Relaxed structures from a DFT study of CH2NH adsorbed on Mo/N-terminated β-Mo2N(001)

They can include metastable forms and reference structures, such as a clean host or a free molecule. Learned potentials proposed many of the starting structures, and made any amorphous part.

A slab (CH3Mo72N37), relaxed in rev-vdW-DF2 with the first 72 atoms held:
113
Lattice="12.0037 0 0 -3.0009 9.0027 0 0 0 25" pbc="T T F"
Mo 1.511 1.5 6
Mo 7.512 1.5 6
Mo -1.49 4.501 6
Mo 4.511 4.501 6
Mo 1.51 7.502 6
Mo 7.512 7.502 6
N 0.01 0 6.094
N 6.012 0 6.094
N 3.011 3.001 6.094
N 9.013 3.001 6.094
N 0.01 6.002 6.094
N 6.012 6.002 6.094
Mo 4.511 1.5 6.188
Mo 10.513 1.5 6.188
Mo 1.511 4.501 6.188
Mo 7.512 4.501 6.188
Mo -1.49 7.502 6.188
Mo 4.511 7.502 6.188
Mo 3.011 0 7.997
Mo 9.013 0 7.997
Mo 0.01 3.001 7.997
Mo 6.012 3.001 7.997
Mo 3.011 6.002 7.997
Mo 9.013 6.002 7.997
N 1.511 1.5 8.091
N 7.512 1.5 8.091
N -1.49 4.501 8.091
N 4.511 4.501 8.091
N 1.51 7.502 8.091
N 7.512 7.502 8.091
Mo 0.01 0 8.185
Mo 6.012 0 8.185
Mo 3.011 3.001 8.185
Mo 9.013 3.001 8.185
Mo 0.01 6.002 8.185
Mo 6.012 6.002 8.185
Mo 4.511 1.5 9.993
Mo 10.513 1.5 9.993
Mo 1.511 4.501 9.993
Mo 7.512 4.501 9.993
Mo -1.49 7.502 9.993
Mo 4.511 7.502 9.993
N 3.011 0 10.088
N 9.013 0 10.088
N 0.01 3.001 10.088
N 6.012 3.001 10.088
N 3.011 6.002 10.088
N 9.013 6.002 10.088
Mo 1.511 1.5 10.182
Mo 7.512 1.5 10.182
Mo -1.49 4.501 10.182
Mo 4.511 4.501 10.182
Mo 1.51 7.502 10.182
Mo 7.512 7.502 10.182
Mo 0.01 0 11.99
Mo 6.012 0 11.99
Mo 3.011 3.001 11.99
Mo 9.013 3.001 11.99
Mo 0.01 6.002 11.99
Mo 6.012 6.002 11.99
N 4.511 1.5 12.084
N 10.513 1.5 12.084
N 1.511 4.501 12.084
N 7.512 4.501 12.084
N -1.49 7.502 12.084
N 4.511 7.502 12.084
Mo 3.011 0 12.178
Mo 9.013 0 12.178
Mo 0.01 3.001 12.178
Mo 6.012 3.001 12.178
Mo 3.011 6.002 12.178
Mo 9.013 6.002 12.178
N 5.999 0.01 14.06
N 3.012 3.001 14.052
N 9.019 2.986 14.062
Mo -1.486 4.484 14.149
Mo 4.51 4.508 14.13
N 0.008 5.996 14.056
N 6.003 6.014 14.056
N -2.976 8.984 14.064
Mo 1.527 1.483 14.161
Mo 4.467 1.47 14.25
Mo 7.533 1.5 14.174
Mo 10.508 1.471 14.248
Mo 7.507 4.496 14.229
Mo 1.495 7.519 14.158
Mo 7.499 7.487 14.187
Mo 1.51 4.5 14.259
Mo -1.461 7.516 14.262
Mo 4.517 7.52 14.256
Mo 3.012 0 15.987
Mo 9.014 -0.001 16.01
Mo 0.019 2.979 15.974
Mo 2.967 2.989 16.049
Mo 6.071 3.104 16.029
Mo 8.983 5.934 16.005
Mo 2.994 6.023 15.974
Mo -0.003 0.012 16.057
Mo 6.023 0.015 16.053
Mo 8.967 3.102 16.101
Mo 6.072 5.927 16.101
Mo 0.064 6.016 16.053
N 4.416 4.517 16.241
N 1.507 1.473 16.347
N 7.53 1.485 16.323
N -1.397 4.499 16.269
N 1.517 7.543 16.343
N 7.519 7.515 16.333
N 6.695 4.482 17.613
C 8.131 4.406 17.737
H 8.607 5.423 18.017
H 6.164 4.477 18.493
H 8.489 3.772 18.577

A slab (CH3Mo72N37), relaxed in rev-vdW-DF2 with the first 72 atoms held:
113
Lattice="12.0037 0 0 -3.0009 9.0027 0 0 0 25" pbc="T T F"
Mo 1.511 1.5 6
Mo 7.512 1.5 6
Mo -1.49 4.501 6
Mo 4.511 4.501 6
Mo 1.51 7.502 6
Mo 7.512 7.502 6
N 0.01 0 6.094
N 6.012 0 6.094
N 3.011 3.001 6.094
N 9.013 3.001 6.094
N 0.01 6.002 6.094
N 6.012 6.002 6.094
Mo 4.511 1.5 6.189
Mo 10.513 1.5 6.189
Mo 1.511 4.501 6.189
Mo 7.512 4.501 6.189
Mo -1.49 7.502 6.189
Mo 4.511 7.502 6.189
Mo 3.011 0 7.997
Mo 9.013 0 7.997
Mo 0.01 3.001 7.997
Mo 6.012 3.001 7.997
Mo 3.011 6.002 7.997
Mo 9.013 6.002 7.997
N 1.511 1.5 8.091
N 7.512 1.5 8.091
N -1.49 4.501 8.091
N 4.511 4.501 8.091
N 1.51 7.502 8.091
N 7.512 7.502 8.091
Mo 0.01 0 8.185
Mo 6.012 0 8.185
Mo 3.011 3.001 8.185
Mo 9.013 3.001 8.185
Mo 0.01 6.002 8.185
Mo 6.012 6.002 8.185
Mo 4.511 1.5 9.993
Mo 10.513 1.5 9.993
Mo 1.511 4.501 9.993
Mo 7.512 4.501 9.993
Mo -1.49 7.502 9.993
Mo 4.511 7.502 9.993
N 3.011 0 10.088
N 9.013 0 10.088
N 0.01 3.001 10.088
N 6.012 3.001 10.088
N 3.011 6.002 10.088
N 9.013 6.002 10.088
Mo 1.511 1.5 10.182
Mo 7.512 1.5 10.182
Mo -1.49 4.501 10.182
Mo 4.511 4.501 10.182
Mo 1.51 7.502 10.182
Mo 7.512 7.502 10.182
Mo 0.01 0 11.99
Mo 6.012 0 11.99
Mo 3.011 3.001 11.99
Mo 9.013 3.001 11.99
Mo 0.01 6.002 11.99
Mo 6.012 6.002 11.99
N 4.511 1.5 12.084
N 10.513 1.5 12.084
N 1.511 4.501 12.084
N 7.512 4.501 12.084
N -1.49 7.502 12.084
N 4.511 7.502 12.084
Mo 3.011 0 12.178
Mo 9.013 0 12.178
Mo 0.01 3.001 12.178
Mo 6.012 3.001 12.178
Mo 3.011 6.002 12.178
Mo 9.013 6.002 12.178
N 0.013 0.005 14.046
N 6.022 6.001 14.049
N 3.015 3.001 14.071
N 9.015 3.003 14.064
N 0.011 5.993 14.054
Mo 7.522 7.506 14.095
N 3.01 9 14.058
Mo 1.477 1.489 14.181
Mo 7.496 1.517 14.154
Mo -1.5 4.506 14.176
Mo 4.507 4.509 14.167
Mo 7.487 4.473 14.247
Mo -1.448 7.525 14.233
Mo 1.512 7.502 14.152
Mo 4.514 1.493 14.266
Mo 10.527 1.503 14.267
Mo 1.506 4.48 14.264
Mo 4.528 7.505 14.255
Mo 3.055 0.017 15.963
Mo 8.991 0.016 15.971
Mo 0.005 2.986 16.011
Mo 6.008 3.006 15.98
Mo 5.975 5.943 16.046
Mo 0.048 5.955 16.044
Mo 3.014 6.009 15.982
Mo 3.009 2.992 16.067
Mo 9.016 2.989 16.058
Mo 9.031 6.075 16.122
Mo -2.903 8.915 16.116
Mo 3.053 8.971 16.054
N 7.407 7.526 16.18
N 1.523 1.494 16.345
N 7.488 1.524 16.335
N -1.481 4.478 16.343
N 1.516 7.501 16.32
N 4.48 4.481 16.351
N -2.455 7.595 17.737
H -1.463 7.556 17.997
C 8.83 6.508 18.28
H 7.812 6.726 18.614
H 9.401 5.862 18.955
